Relaxed structures: amorphous Al40.5Si37.5Ta12Y10 oxide

A learned potential made each cell by melting and quenching, and set its density. DFT then relaxed only the atoms.

A cell of the glass (Al12O52Si11Ta3Y3), relaxed in r2SCAN:
81
Lattice="10.3463 0 0 0 10.3463 0 0 0 10.3463" pbc="T T T"
O 4.057 8.169 0.035
O 8.093 4.669 0.082
O 10.197 0.254 0.176
O 3.705 1.285 0.237
Al 9.354 1.948 0.198
Si 5.58 8.536 0.389
O 5.848 10.173 0.372
O 0.248 3.169 0.462
Y 10.337 5.366 0.576
O 1.223 8.546 0.946
Si 4.985 0.891 1.235
O 5.69 2.29 1.589
Si 0.41 9.789 1.614
O 8.638 1.608 1.701
O 3.478 3.648 1.757
O 5.922 4.91 1.832
Al 7.648 5.024 1.814
O 8.827 6.362 1.923
O 6.038 8.111 1.891
Y 1.65 2.831 2.328
Si 4.998 3.667 2.252
O 1.413 0.448 2.44
O 9.539 9.178 2.458
O 4.59 0.072 2.608
O 1.084 4.985 2.563
O 8.337 3.866 2.939
Si 8.4 2.273 3.137
Al 9.272 7.577 3.112
Al 5.469 8.955 3.279
O 7.141 1.606 3.842
O 5.035 3.551 3.897
O 0.419 7.161 3.917
Si 1.116 5.735 4.009
O 4.086 8.345 4.139
Y 2.858 0.029 4.183
O 9.668 1.849 4.182
O 2.732 2.347 4.288
O 8.061 7.496 4.433
O 2.648 6.011 4.633
O 6.451 9.475 4.833
Si 4.158 2.741 4.992
O 0.474 4.704 5.083
Al 6.445 0.938 5.206
O 4.722 1.19 5.238
Si 7.786 8.683 5.438
O 1.27 0.395 5.643
O 8.909 9.79 5.602
Ta 3.725 7.143 5.656
O 5.535 6.587 5.761
Ta 9.893 1.106 5.942
O 2.836 8.694 6.332
O 4.363 3.455 6.431
O 8.557 5.213 6.354
Si 9.998 4.501 6.467
Al 7.077 6.083 6.534
O 7.482 1.404 6.596
O 9.912 2.86 6.693
O 7.508 7.93 6.981
Al 1.859 9.948 7.275
O 3.485 5.991 7.419
O 0.066 0.196 7.729
O 0.502 5.09 7.716
O 2.84 0.958 7.848
Al 4.649 4.586 7.769
O 6.414 5.179 7.893
Si 7.127 1.191 8.179
O 5.524 1.174 8.292
Al 2.09 5.3 8.369
O 2.963 3.771 8.642
Si 7.75 8.483 8.61
O 7.712 10.089 8.558
O 1.673 8.903 8.749
Ta 3.893 2.06 8.86
O 9.235 8.128 9.076
Al 0.033 9.47 9.134
O 7.921 2.298 9.151
O 5.316 3.529 9.173
Al 7.005 4.033 9.238
O 6.567 7.929 9.548
O 1.801 6.253 9.826
Al 2.359 7.934 10.092

A cell of the glass (Al11O51Si10Ta4Y3), relaxed in r2SCAN:
79
Lattice="10.2729 0 0 0 10.2729 0 0 0 10.2729" pbc="T T T"
O 9.442 0.985 0.133
O 3.272 5.166 0.294
O 3.167 2.308 0.431
O 7.87 4.291 0.635
Al 9.565 4.626 0.654
O 9.623 6.402 0.807
Al 5.137 8.791 0.878
O 4.388 0.102 1.021
Si 6.495 4.933 1.103
Al 3.716 3.764 1.27
O 5.424 3.783 1.335
O 3.804 7.61 1.259
O 9.793 8.986 1.412
Si 9.946 0.302 1.559
O 6.597 8.409 1.752
O 1.155 0.842 1.921
O 10.058 3.664 2.049
Si 9.99 7.471 1.966
O 6.696 5.912 2.397
O 1.28 7.293 2.427
Si 2.913 7.333 2.627
O 8.989 0.975 2.705
Y 3.077 0.958 2.761
Si 7.148 7.396 2.901
O 3.36 3.343 3.013
O 8.792 7.348 3.057
O 3.394 5.912 3.228
Ta 9.401 2.697 3.462
O 3.243 8.664 3.57
O 7.936 3.534 4.114
Si 3.815 4.558 4.086
O 6.58 7.816 4.379
O 5.348 4.552 4.468
O 0.582 3.14 4.62
O 2.876 0.557 5.055
Al 6.875 4.443 5.249
O 2.971 4.51 5.482
O 9.418 1.399 5.563
Ta 3.19 8.935 5.606
O 7.691 5.933 5.702
O 8.71 8.599 5.725
O 3.085 7.053 5.822
Si 7.474 7.534 5.769
Si 0.169 2.578 6.095
Al 8.671 10.232 6.32
O 4.562 2.175 6.423
Si 2.836 5.659 6.62
O 6.982 0.331 6.727
Al 3.064 1.459 6.699
O 6.863 3.404 6.74
O 1.647 9.145 6.71
O 4.548 9.317 6.742
O 1.429 2.145 6.988
O 9.687 3.692 7.006
Al 6.051 1.812 7.171
O 1.395 5.597 7.278
O 6.783 7.862 7.26
O 3.976 5.656 7.84
O 9.581 0.047 7.907
Al 8.147 3.631 7.898
Al 6.009 9.458 7.956
Al 10.229 5.292 8.177
Ta 1.065 8.601 8.447
O 2.984 1.009 8.459
O 8.435 5.267 8.467
O 9.958 7.302 8.538
O 7.992 2.047 8.642
O 5.535 0.894 8.704
O 2.524 7.573 9.042
Si 8.526 0.573 9.075
Y 7.733 7.22 9.226
O 7.542 9.576 9.274
Y 1.249 1.904 9.41
O 5.23 8.308 9.413
Ta 4.047 6.5 9.545
O 0.306 4.126 9.561
O 1.174 9.875 9.704
Al 4.16 1.061 9.774
O 5.939 5.936 10.135

A cell of the glass (Al12O52Si11Ta3Y3), relaxed in r2SCAN:
81
Lattice="10.3463 0 0 0 10.3463 0 0 0 10.3463" pbc="T T T"
Al 7.74 8.347 0.113
O 1.475 1.524 0.276
O 3.765 0.482 0.836
Al 2.714 4.801 0.923
O 4.476 5.048 1.031
O 7.147 2.116 1.122
O 7.404 4.903 1.205
O 1.979 6.298 1.327
Si 1.658 7.866 1.258
Ta 5.966 6.077 1.398
O 9.877 3.26 1.523
Al 2.56 1.457 1.809
O 7.943 7.846 1.802
O 5.201 7.901 1.75
Al 4.255 9.403 1.802
Al 8.032 3.433 1.865
O 0.17 8.067 1.86
O 2.289 3.368 1.974
O 2.644 8.827 2.055
Si 0.765 3.174 2.637
Si 9.23 7.911 2.774
O 1.011 1.617 3.109
O 6.163 6.2 3.323
O 5.293 9.796 3.252
O 3.341 1.018 3.494
O 9.302 6.444 3.614
O 7.764 3.685 3.651
O 0.588 4.326 3.741
Al 5.537 7.928 3.689
O 5.63 2.139 3.917
O 9.18 9.021 3.91
Si 4.836 0.743 4.168
O 3.978 7.563 4.328
O 7.954 1.179 4.459
Si 7.084 2.498 4.547
Si 0.227 5.735 4.461
Al 1.817 0.758 4.631
O 1.422 6.775 4.586
O 2.091 9.383 4.862
Y 7.514 5.884 5.048
Si 2.593 7.881 5.036
Al 8.996 10.313 4.983
O 6.701 8.027 5.11
O 0.201 0.619 5.571
O 5.118 0.321 5.716
O 2.41 1.885 5.816
O 9.74 5.364 5.806
O 6.955 3.069 6.106
O 4.429 3.613 6.264
O 2.827 7.526 6.621
Si 3.016 2.963 6.787
Y 6.257 9.26 6.834
O 8.675 10.129 6.816
Si 10.256 0.256 7.158
O 2.03 4.156 7.204
O 7.869 6.001 7.382
O 5.424 7.147 7.452
Ta 5.663 2.929 7.589
Al 9.52 5.406 7.581
O 0.772 9.405 7.807
Si 3.853 7.525 7.863
O 0.512 1.512 8.078
O 3.788 2.146 8.085
O 0.513 6.394 8.228
O 4.109 9.074 8.337
Al 6.481 6.121 8.436
O 5.918 4.451 8.547
Al 1.94 5.316 8.491
O 9.663 3.994 8.631
O 6.517 1.64 8.781
O 3.306 6.366 8.844
Al 0.304 8.06 8.883
Y 2.669 0.186 9.167
O 9.026 8.156 9.362
Ta 0.135 2.626 9.642
O 8.962 1.551 9.844
O 1.732 4.203 9.878
O 6.575 6.974 9.99
O 1.579 8.463 10.058
Si 7.367 1.205 10.158
O 7.096 9.971 10.31

A cell of the glass (Al12O52Si11Ta3Y3), relaxed in r2SCAN:
81
Lattice="10.3463 0 0 0 10.3463 0 0 0 10.3463" pbc="T T T"
O 0.608 8.137 0.033
Al 0.971 1.999 0.072
Al 9.699 6.927 0.335
O 7.526 4.574 0.476
O 8.191 7.779 0.535
O 4.995 7.128 0.799
Si 4.669 8.706 0.755
Si 8.952 4.133 1.039
O 4.534 3.704 1.168
O 9.923 5.425 1.215
O 0.853 1.42 1.673
O 4.634 9.503 2.159
O 8.802 3.228 2.329
Si 4.597 3.436 2.749
O 0.691 8.826 2.723
Al 0.662 0.212 2.856
O 4.334 1.945 3.317
O 2.437 6.816 3.3
O 5.953 4.102 3.365
Al 4.967 0.251 3.486
O 3.335 4.256 3.468
O 9.337 0.656 3.612
Al 9.216 2.453 3.772
Si 1.244 7.809 3.802
O 6.648 0.317 3.917
O 8.174 8.509 3.854
O 1.961 0.524 4.049
Si 3.084 5.692 4.267
O 0.054 6.758 4.277
Si 8.078 10.056 4.33
O 0.27 3.339 4.421
O 8.435 5.362 4.556
Al 8.698 7.137 4.699
Y 2.301 2.617 4.88
Al 0.036 5.032 4.947
O 4.463 6.142 4.909
O 7.965 2.772 5.01
Ta 6.849 4.193 5.017
O 1.727 8.576 5.155
O 4.093 10.204 5.179
O 1.907 5.2 5.318
Si 2.34 10.048 5.533
O 8.462 10.138 5.888
O 5.442 3.477 6.16
O 1.58 0.997 6.31
O 6.737 5.691 6.396
Al 5.165 6.559 6.456
O 8.735 7.416 6.472
O 10.059 5.089 6.705
O 5.314 8.24 6.657
Si 4.589 9.654 6.761
O 2.949 3.351 6.953
O 2.987 9.52 7.14
Al 8.919 9.069 7.15
Si 4.419 3.89 7.361
O 4.204 5.53 7.536
O 5.404 0.366 7.599
Al 0.577 0.772 7.73
Ta 8.453 5.785 7.678
O 0.235 9.375 7.677
Y 1.693 5.161 7.759
O 9.691 1.956 7.857
O 8.026 3.978 8.14
O 2 7.164 8.273
O 7.963 9.184 8.569
Si 8.584 2.58 8.842
O 6.94 6.775 8.827
O 4.858 3.561 8.884
O 9.621 6.228 9.015
Ta 1.742 8.796 9.114
Al 5.952 0.631 9.246
O 1.295 0.596 9.329
O 7.398 1.634 9.299
Si 7.292 8.214 9.635
O 2.203 3.145 9.912
Al 3.894 2.692 10.134
O 6.002 9.224 10.095
O 4.644 1.178 10.219
O 9.606 3.036 10.165
Y 5.711 5.344 10.226
O 3.331 8.93 10.16

A cell of the glass (Al11O51Si10Ta4Y3), relaxed in r2SCAN:
79
Lattice="10.2729 0 0 0 10.2729 0 0 0 10.2729" pbc="T T T"
Si 0.021 2.982 0.117
O 0.673 1.535 0.253
O 6.069 3.756 0.298
O 4.777 6.594 0.274
O 8.182 5.631 0.36
O 4.741 1.418 0.451
Si 0.985 10.261 0.567
Al 5.514 10.042 0.733
Ta 3.258 5.634 1.084
O 2.463 10.066 1.115
O 8.4 8.073 1.334
Al 5.102 2.875 1.441
O 3.711 3.921 1.501
O 0.169 3.716 1.589
O 6.9 0.253 1.677
Si 8.149 6.549 1.727
O 10.197 9.975 1.844
Al 8.42 9.683 1.91
O 4.724 8.991 1.963
O 1.677 5.778 2.272
O 6.743 6.501 2.499
Si 0.326 4.918 2.647
Al 3.196 9.726 2.62
O 9.286 5.851 2.675
O 3.993 6.49 2.84
Al 5.394 7.531 2.794
O 5.814 2.799 3.058
O 3.978 0.759 3.586
O 1.442 1.324 3.576
O 8.52 10.177 3.608
O 1.984 8.992 3.655
Ta 0.299 9.882 3.879
Y 6.493 0.556 4.099
O 3.476 3.264 4.231
O 0.737 4.535 4.195
Si 2.813 1.685 4.344
O 5.843 8.495 4.302
Si 5.13 3.38 4.445
Y 2.815 5.604 4.495
O 9.885 8.143 4.563
O 5.417 4.863 4.998
O 0.005 0.407 5.525
O 5.67 2.292 5.511
O 3.786 7.377 5.554
Si 5.104 8.323 5.747
O 2.731 1.465 5.913
Al 0.301 4.372 5.945
O 1.368 6.82 5.923
Si 10.068 7.295 5.923
O 9.302 5.798 6.01
O 7.795 1.144 6.174
O 9.695 2.928 6.205
O 4.646 9.757 6.281
Y 7.056 5.609 6.387
Si 9.408 1.378 6.494
O 1.863 4.492 6.779
O 6.071 7.574 6.826
Al 2.578 7.674 6.84
Al 3.176 0.207 6.979
Al 6.633 2.179 7.007
O 1.899 9.251 7.113
O 9.708 8.124 7.241
O 7.291 3.745 7.578
O 9.79 0.771 7.922
Al 0.286 9.473 7.992
O 3.671 7.364 8.167
O 5.752 1.691 8.373
Al 2.181 4.186 8.499
O 3.371 0.6 8.633
O 6.604 5.915 8.575
O 3.604 3.216 8.885
Ta 5.347 7.37 8.92
Si 4.311 1.797 9.083
O 0.644 3.736 9.147
Ta 7.438 4.283 9.552
O 5.798 9.028 9.604
O 2.45 5.511 9.72
O 0.597 9.258 9.672
O 8.677 2.959 10.066

A cell of the glass (Al12O52Si11Ta3Y3), relaxed in r2SCAN:
81
Lattice="10.3463 0 0 0 10.3463 0 0 0 10.3463" pbc="T T T"
O 7.661 1.719 0.028
O 5.745 10.06 0.112
O 7.51 4.311 0.414
Y 7.533 8.068 0.533
O 2.967 0.665 0.596
O 9.489 7.242 0.64
Si 0.726 7.37 0.591
O 0.241 0.565 0.767
O 1.387 3.291 1.117
Ta 6.673 0.824 1.322
O 4.074 6.846 1.258
O 5.115 4.398 1.558
Al 0.74 1.864 1.821
O 1.484 7.579 1.977
Si 3.49 0.574 2.085
O 7.588 9.746 2.062
O 4.89 1.481 2.155
Al 3.12 7.829 2.419
O 6.608 7.209 2.451
Al 5.19 5.984 2.564
O 3.73 9.428 2.599
O 9.754 2.101 2.879
O 7.038 2.333 2.865
Al 5.408 3.283 2.978
O 2.203 1.191 3.054
Si 8.492 2.557 3.722
O 3.809 6.773 3.712
O 5.89 4.87 3.772
Ta 7.439 8.106 4.003
O 4.055 3.074 4.112
O 8.554 4.061 4.242
O 9.21 8.609 4.183
Si 2.219 0.932 4.748
O 1.56 7.589 4.764
O 6.205 9.274 4.754
O 8.391 1.481 4.987
Al 7.172 4.85 4.976
Si 2.764 6.583 4.993
O 2.368 5.003 5.058
O 7.447 6.634 5.086
O 0.994 0.025 5.221
O 3.672 0.42 5.164
Al 0.304 8.714 5.224
Si 3.165 3.618 5.298
O 1.981 2.416 5.546
Al 5.156 10.175 5.81
O 6.656 3.735 6.161
Si 7.815 1.167 6.443
O 3.501 6.947 6.375
O 6.145 1.205 6.5
O 3.999 3.769 6.71
O 8.08 9.961 6.847
O 10.116 8.364 6.873
Al 5.577 2.85 7.138
O 4.743 9.185 7.213
O 5.821 6.686 7.368
Si 4.475 7.59 7.461
O 8.569 2.078 7.576
Y 0.521 2.223 7.568
Si 8.939 8.937 7.764
O 8.038 5.147 8.186
O 4.21 1.894 8.291
Si 7.074 6.405 8.357
O 7.909 7.829 8.439
Al 3.555 3.527 8.463
O 1.852 3.645 8.54
O 1.346 0.539 8.622
O 6.056 3.499 8.804
O 3.758 7.655 8.921
O 9.363 9.717 9.138
Y 3.809 10.306 9.149
Ta 8.033 3.413 9.294
O 9.928 3.497 9.345
O 4.04 4.862 9.525
O 6.361 6.367 9.85
Si 0.495 10.091 9.783
O 1.223 8.632 9.984
Al 1.068 4.183 10.063
Al 3.347 6.381 10.069
O 1.522 6.009 10.216
Al 5.742 4.656 10.264
